Relaxed surfaces of LiMg3Sn4Pd8 (Pm-3m)

Miller indices refer to the conventional cell with roughly a = 6.4 Å. A slab's termination, or an adsorbate's site, needn't be the most stable one. Unless it was free, the lattice is the bulk crystal's, which may come from another functional.

A (110) slab (3 Li, 9 Mg, 24 Pd and 12 Sn atoms), relaxed in r2SCAN with the first 16 atoms held:
48
Lattice="6.4084 0 0 0 9.0628 0 0 0 25.6493" pbc="T T F"
Pd 1.603 0 11.691
Pd 4.806 0 11.691
Sn 0 2.266 11.692
Mg 3.204 2.266 11.692
Pd 1.603 4.531 11.693
Pd 4.806 4.531 11.693
Sn 0 6.797 11.692
Mg 3.204 6.797 11.692
Li 0 0 13.958
Sn 3.204 0 13.958
Pd 1.603 2.267 13.958
Pd 4.806 2.267 13.958
Mg 0 4.531 13.958
Sn 3.204 4.531 13.958
Pd 1.603 6.796 13.958
Pd 4.806 6.796 13.958
Sn 0 2.268 7.07
Mg 3.204 2.289 7.097
Sn 0 6.794 7.07
Mg 3.204 6.774 7.097
Pd 1.535 0 7.309
Pd 4.873 0 7.309
Pd 1.484 4.531 7.39
Pd 4.924 4.531 7.39
Sn 3.204 0 9.408
Pd 1.579 2.266 9.426
Pd 4.829 2.266 9.426
Sn 3.204 4.531 9.419
Pd 1.579 6.796 9.426
Pd 4.829 6.796 9.426
Mg 0 0 9.467
Li 0 4.531 9.526
Pd 1.64 0 16.237
Pd 4.768 0 16.237
Sn 0 2.259 16.249
Mg 3.204 2.268 16.153
Sn 0 6.804 16.249
Mg 3.204 6.794 16.153
Pd 1.607 4.531 16.252
Pd 4.802 4.531 16.252
Pd 1.715 2.237 18.303
Pd 4.693 2.237 18.303
Pd 1.715 6.826 18.303
Pd 4.693 6.826 18.303
Mg 0 0 18.531
Sn 3.204 0 18.649
Li 0 4.531 18.587
Sn 3.204 4.531 18.566

A (111) slab (3 Li, 9 Mg, 24 Pd and 12 Sn atoms), relaxed in r2SCAN with the first 16 atoms held:
48
Lattice="9.0628 0 0 4.5314 7.8486 0 0 0 24.4957" pbc="T T F"
Pd 0 0 10.86
Pd 6.798 3.925 10.861
Pd 11.328 3.925 10.861
Pd 9.063 7.848 10.861
Sn 2.266 1.308 11.786
Sn 6.797 1.308 11.786
Sn 4.531 5.232 11.786
Sn 9.063 5.232 11.786
Pd 4.531 2.616 12.712
Pd 9.063 2.617 12.71
Pd 6.798 6.54 12.71
Pd 11.328 6.54 12.71
Li 0 0 13.636
Mg 4.531 0 13.636
Mg 2.266 3.924 13.636
Mg 6.797 3.924 13.636
Pd 9.063 2.622 7.511
Pd 6.802 6.538 7.511
Pd 11.324 6.538 7.511
Pd 4.531 2.616 7.623
Sn 0 0 8.03
Sn 4.531 0.013 8.05
Sn 2.277 3.918 8.05
Sn 6.786 3.918 8.05
Pd 9.063 5.232 8.941
Pd 2.26 1.305 8.972
Pd 6.803 1.305 8.972
Pd 4.531 5.239 8.972
Mg 9.063 2.616 10.033
Mg 6.797 6.541 10.033
Mg 11.329 6.541 10.033
Li 4.531 2.616 10.081
Pd 2.252 1.3 14.497
Pd 6.811 1.3 14.497
Pd 4.531 5.248 14.497
Pd 9.063 5.232 14.593
Sn 4.531 2.616 15.606
Sn 9.063 2.635 15.634
Sn 6.813 6.531 15.634
Sn 11.312 6.531 15.634
Pd 0 0 16.243
Pd 4.531 0.037 16.26
Pd 2.297 3.906 16.26
Pd 6.765 3.906 16.26
Mg 2.246 1.297 17.202
Mg 6.817 1.297 17.202
Mg 4.531 5.255 17.202
Li 9.063 5.232 17.297

A (221) slab (5 Li, 15 Mg, 40 Pd and 20 Sn atoms), relaxed in r2SCAN with the first 28 atoms held:
80
Lattice="9.0628 0 0 4.5314 13.5942 0 0 0 25.0014" pbc="T T F"
Mg 2.266 0.755 10.899
Mg 6.797 0.755 10.899
Sn 4.531 7.552 10.899
Sn 9.063 7.552 10.899
Pd 4.531 2.265 11.434
Pd 9.063 2.265 11.432
Pd 6.798 9.062 11.433
Pd 11.328 9.062 11.433
Sn 2.266 3.776 11.967
Sn 6.797 3.776 11.967
Li 4.531 10.573 11.967
Mg 9.063 10.573 11.967
Pd 4.531 5.287 12.502
Pd 9.063 5.287 12.501
Pd 6.798 12.084 12.501
Pd 11.328 12.084 12.501
Sn 0 0 13.035
Sn 4.531 0 13.035
Mg 2.266 6.797 13.035
Mg 6.797 6.797 13.035
Pd 2.267 1.51 13.569
Pd 6.796 1.51 13.569
Pd 4.531 8.307 13.57
Pd 9.063 8.307 13.568
Mg 4.531 3.021 14.103
Li 9.063 3.021 14.103
Sn 6.797 9.818 14.103
Sn 11.329 9.818 14.103
Pd 9.063 3.978 7.492
Pd 4.531 3.96 7.607
Sn 2.277 5.347 7.682
Sn 6.785 5.347 7.682
Li 9.063 12.031 7.765
Mg 4.531 12.078 7.892
Pd 4.531 6.704 8.408
Pd 9.063 6.743 8.371
Pd 2.23 0.049 8.453
Pd 6.833 0.049 8.453
Sn 9.063 1.558 8.632
Mg 6.777 8.341 8.641
Mg 11.349 8.341 8.641
Sn 4.531 1.532 8.674
Pd 2.262 3.007 9.236
Pd 6.801 3.007 9.236
Pd 9.063 9.749 9.404
Pd 4.531 9.794 9.397
Sn 6.815 11.269 9.704
Sn 11.31 11.269 9.704
Mg 9.063 4.531 9.945
Li 4.531 4.529 9.994
Pd 9.063 12.832 10.295
Pd 2.269 6.045 10.4
Pd 6.794 6.045 10.4
Pd 4.531 12.845 10.431
Pd 2.253 4.491 14.582
Pd 6.81 4.491 14.582
Pd 4.531 11.335 14.608
Pd 9.063 11.312 14.632
Mg 6.8 12.854 15.06
Mg 11.325 12.854 15.06
Sn 4.531 6.088 15.284
Sn 9.063 6.142 15.296
Pd 6.763 7.569 15.6
Pd 11.363 7.569 15.6
Pd 4.531 0.788 15.814
Pd 9.063 0.754 15.787
Mg 4.531 9.043 16.344
Sn 2.243 2.236 16.352
Sn 6.82 2.236 16.352
Li 9.063 9.009 16.385
Pd 9.063 3.767 16.491
Pd 4.531 3.749 16.586
Pd 6.77 10.679 16.61
Pd 11.356 10.679 16.61
Mg 2.251 5.266 17.129
Mg 6.811 5.266 17.129
Sn 9.063 11.996 17.342
Sn 4.531 12.031 17.37
Pd 6.808 13.422 17.518
Pd 11.317 13.422 17.518

A (321) slab (6 Li, 18 Mg, 48 Pd and 24 Sn atoms), relaxed in r2SCAN with the first 48 atoms held:
96
Lattice="11.0996 0 0 3.6999 13.8437 0 0 0 25.4536" pbc="T T F"
Sn 1.85 3.955 10.585
Pd 4.624 3.955 10.585
Li 7.4 3.955 10.585
Pd 10.176 3.955 10.585
Mg 3.7 10.877 10.585
Pd 6.474 10.876 10.585
Sn 9.25 10.877 10.585
Pd 12.025 10.878 10.586
Pd 2.775 1.484 11.441
Sn 5.55 1.483 11.442
Pd 8.325 1.482 11.442
Mg 11.1 1.483 11.442
Pd 4.625 8.405 11.441
Mg 7.4 8.405 11.442
Pd 10.174 8.405 11.443
Sn 12.95 8.405 11.442
Pd 2.775 5.932 12.298
Sn 5.55 5.933 12.298
Pd 8.325 5.934 12.299
Mg 11.1 5.933 12.298
Pd 4.624 12.855 12.298
Li 7.4 12.855 12.298
Pd 10.176 12.855 12.298
Sn 12.95 12.855 12.298
Pd 0.925 3.461 13.154
Mg 3.7 3.461 13.154
Pd 6.474 3.461 13.155
Sn 9.25 3.461 13.154
Pd 2.775 10.384 13.154
Sn 5.55 10.383 13.154
Pd 8.325 10.382 13.155
Mg 11.1 10.383 13.154
Sn 1.85 0.989 14.011
Pd 4.625 0.99 14.011
Mg 7.4 0.989 14.011
Pd 10.174 0.988 14.01
Li 3.7 7.911 14.011
Pd 6.476 7.911 14.011
Sn 9.25 7.911 14.011
Pd 12.024 7.911 14.011
Sn 1.85 5.439 14.867
Pd 4.625 5.438 14.868
Mg 7.4 5.439 14.867
Pd 10.174 5.439 14.867
Mg 3.7 12.36 14.867
Pd 6.474 12.36 14.868
Sn 9.25 12.36 14.867
Pd 12.025 12.361 14.866
Li 3.699 13.818 7.208
Sn 9.22 13.824 7.165
Pd 6.561 13.774 7.438
Pd 11.892 13.772 7.485
Sn 12.93 11.328 7.935
Mg 7.429 11.3 7.988
Pd 4.598 11.318 8.199
Pd 10.199 11.493 8.193
Sn 5.553 8.833 8.749
Sn 9.225 2.017 8.827
Mg 3.72 2.063 8.829
Li 11.096 8.858 8.788
Pd 6.481 1.801 8.974
Pd 2.849 9.007 9.014
Pd 0.883 1.919 9.062
Pd 8.253 8.876 9.061
Mg 3.704 6.399 9.658
Sn 9.249 6.399 9.659
Sn 5.516 13.334 9.749
Pd 13.851 13.33 9.692
Pd 8.313 13.342 9.828
Pd 11.982 6.416 9.936
Pd 6.513 6.544 9.862
Mg 11.095 13.329 9.853
Pd 4.552 9.752 15.548
Li 11.107 3.007 15.561
Pd 10.207 9.863 15.558
Pd 2.769 2.973 15.651
Sn 5.568 2.994 15.677
Pd 8.375 3.009 15.688
Mg 7.379 9.929 15.813
Sn 12.945 9.903 15.801
Pd 6.492 0.571 16.421
Pd 0.872 0.713 16.447
Pd 2.823 7.437 16.357
Pd 8.282 7.339 16.459
Mg 3.655 0.41 16.641
Sn 9.252 0.467 16.632
Mg 11.112 7.445 16.654
Sn 5.53 7.482 16.66
Pd 11.964 4.839 17.233
Pd 6.487 5.001 17.278
Mg 3.647 5.04 17.495
Sn 9.255 5.012 17.531
Pd 10.263 2.576 17.892
Pd 4.586 2.56 18.014
Mg 7.379 2.532 18.165
Sn 1.86 2.514 18.256
